Relaxed crystal structures

PbBeSiO4 (Cm), relaxed in r2SCAN:
{"group": "Cm", "cell": {"a": 8.517, "b": 5.19, "c": 4.835, "beta": 123.57}, "sites": [["Pb", "2a", 0, 0, 0], ["Be", "2a", 0.2542, 0, 0.7314], ["Si", "2a", 0.5014, 0, 0.4784], ["O", "2a", 0.3049, 0, 0.1085], ["O", "2a", 0.4513, 0, 0.7565], ["O", "4b", 0.1217, 0.2447, 0.5154]]}

Pb2SiO4 (C2), relaxed in r2SCAN:
{"group": "C2", "cell": {"a": 9.359, "b": 6.602, "c": 5.503, "beta": 124.15}, "sites": [["Pb", "4c", 0.2317, 0.0556, 0.7325], ["Si", "2a", 0, -0.0008, 0], ["O", "4c", 0.9955, 0.1363, 0.7476], ["O", "4c", 0.1787, 0.8717, 0.1571]]}

Pb2SiO4 (Imm2), relaxed in r2SCAN:
{"group": "Imm2", "cell": {"a": 5.503, "b": 7.746, "c": 6.607}, "sites": [["Pb", "4d", 0, 0.2684, 0], ["Si", "2a", 0, 0, 0.4434], ["O", "4c", 0.2482, 0, 0.5805], ["O", "4d", 0, 0.1789, 0.3162]]}

Pb2SiO4 (R3), relaxed in r2SCAN:
{"group": "R3", "cell": {"a": 5.63, "c": 14.405}, "sites": [["Pb", "3a", 0, 0, 0.731], ["Pb", "3a", 0, 0, 0.2645], ["Si", "3a", 0, 0, 0.0036], ["O", "3a", 0, 0, 0.1159], ["O", "9b", 0.3116, 0.1208, 0.9647]]}

Pb2SiO4 (Cm), relaxed in r2SCAN:
{"group": "Cm", "cell": {"a": 9.63, "b": 5.803, "c": 5.487, "beta": 116.41}, "sites": [["Pb", "2a", 0.7089, 0, 0.1794], ["Pb", "2a", 0.2169, 0, 0.7507], ["Si", "2a", -0.0134, 0, 0.0049], ["O", "2a", 0.0416, 0, 0.33], ["O", "2a", 0.7986, 0, 0.8632], ["O", "4b", 0.0565, 0.2184, 0.9047]]}

Pb2SiO4 (C2), relaxed in r2SCAN:
{"group": "C2", "cell": {"a": 9.042, "b": 4.582, "c": 6.197, "beta": 99.51}, "sites": [["Pb", "4c", 0.1663, 0.5425, 0.7282], ["Si", "2a", 0, 0.0232, 0], ["O", "4c", 0.1486, 0.809, 0.0403], ["O", "4c", 0.9967, 0.211, 0.7793]]}

Pb2BeO3 (R32), relaxed in r2SCAN:
{"group": "R32", "cell": {"a": 5.223, "c": 15.56}, "sites": [["Pb", "6c", 0, 0, 0.255], ["Be", "3a", 0, 0, 0], ["O", "9d", 0.2951, 0, 0]]}

PbSi2O5 (C2), relaxed in r2SCAN:
{"group": "C2", "cell": {"a": 8.155, "b": 4.733, "c": 6.012, "beta": 85.22}, "sites": [["Pb", "2b", 0, 0.28, 0.5], ["Si", "4c", 0.1678, -0.1477, 0.0998], ["O", "2a", 0, -0.0419, 0], ["O", "4c", 0.3134, 0.0142, -0.0546], ["O", "4c", 0.1705, 0.9243, 0.3572]]}
